CdNbCu4 (F-43m)

CdNbCu4 was built from MgHfCu4 (F-43m; itself a constructed crystal) by replacing Hf by Nb, then replacing Mg by Cd.

r2SCAN: meta-GGA DFT (our DFT code), gave the structure
HSE06: hybrid DFT (our DFT code), relaxed for itself
PBEsol: plane-wave DFT (our DFT code), relaxed for itself
PBEsol+SOC: plane-wave DFT (VASP), at the r2SCAN geometry

Computing times, on virtual CPUs of a shared AMD EPYC server
Method | k-points | One run
r2SCAN (our DFT code) | 10×10×10 | 52 s on 1 CPU
r2SCAN (VASP) | 10×10×10 | not given
PBEsol (our DFT code) | 10×10×10 | 44 s on 1 CPU
PBEsol+SOC (VASP) | 10×10×10 | not given
r2SCAN-L (VASP) | 10×10×10 | not given
r2SCAN (our DFT code, second run) | 10×10×10 | 40 s on 1 CPU
HSE06 (our DFT code) | 8×8×8 | 43 s on 6 CPUs
One run is the wall time to compute the 6-atom cell from scratch, at fixed geometry with those k-points, plus any analysis of its bands, orbitals and charges, which differs between methods.

HSE06 tends to make a metal's bands too wide and its moments too large, so a GGA is often nearer to measurement. The density of states is a broadened average over interpolated bands, and can be 20% or more from the value at the Fermi level itself.

The crystal is cubic (F-43m). Its primitive cell in POSCAR format:
CdNbCu4
1.0
0 3.4547 3.4547
3.4547 0 3.4547
3.4547 3.4547 0
Cd Cu Nb
1 4 1
Direct
0 0 0
0.3753 0.874 0.3753
0.3753 0.3753 0.874
0.3753 0.3753 0.3753
0.874 0.3753 0.3753
0.75 0.75 0.75

Property | Method and value
Formation energy (eV/atom) | r2SCAN gives 0.108, HSE06 gives 0.167, PBEsol gives 0.098
Volume per atom (Å³) | r2SCAN gives 13.74, HSE06 gives 14.04, PBEsol gives 13.52
Bulk modulus (GPa) | PBEsol gives 161
Density of states at E_F (states/eV per atom) | r2SCAN gives 0.81, HSE06 gives 0.60, PBEsol gives 0.90, PBEsol+SOC gives 0.92
Shear modulus (GPa) | PBEsol gives 63
Debye temperature from elasticity (K) | PBEsol gives 363
Highest phonon at Γ (cm⁻¹) | r2SCAN gives 334, HSE06 gives 322, PBEsol gives 343

It has no band gap in r2SCAN, and the states at the Fermi level are mainly Nb d. It has none in HSE06 either. The machine-learned potential PET-OMat-S disagrees on the shear modulus, giving 47 GPa.

At 0 K, r2SCAN finds no imaginary vibration at the zone centre. In r2SCAN it is unstable against its elements.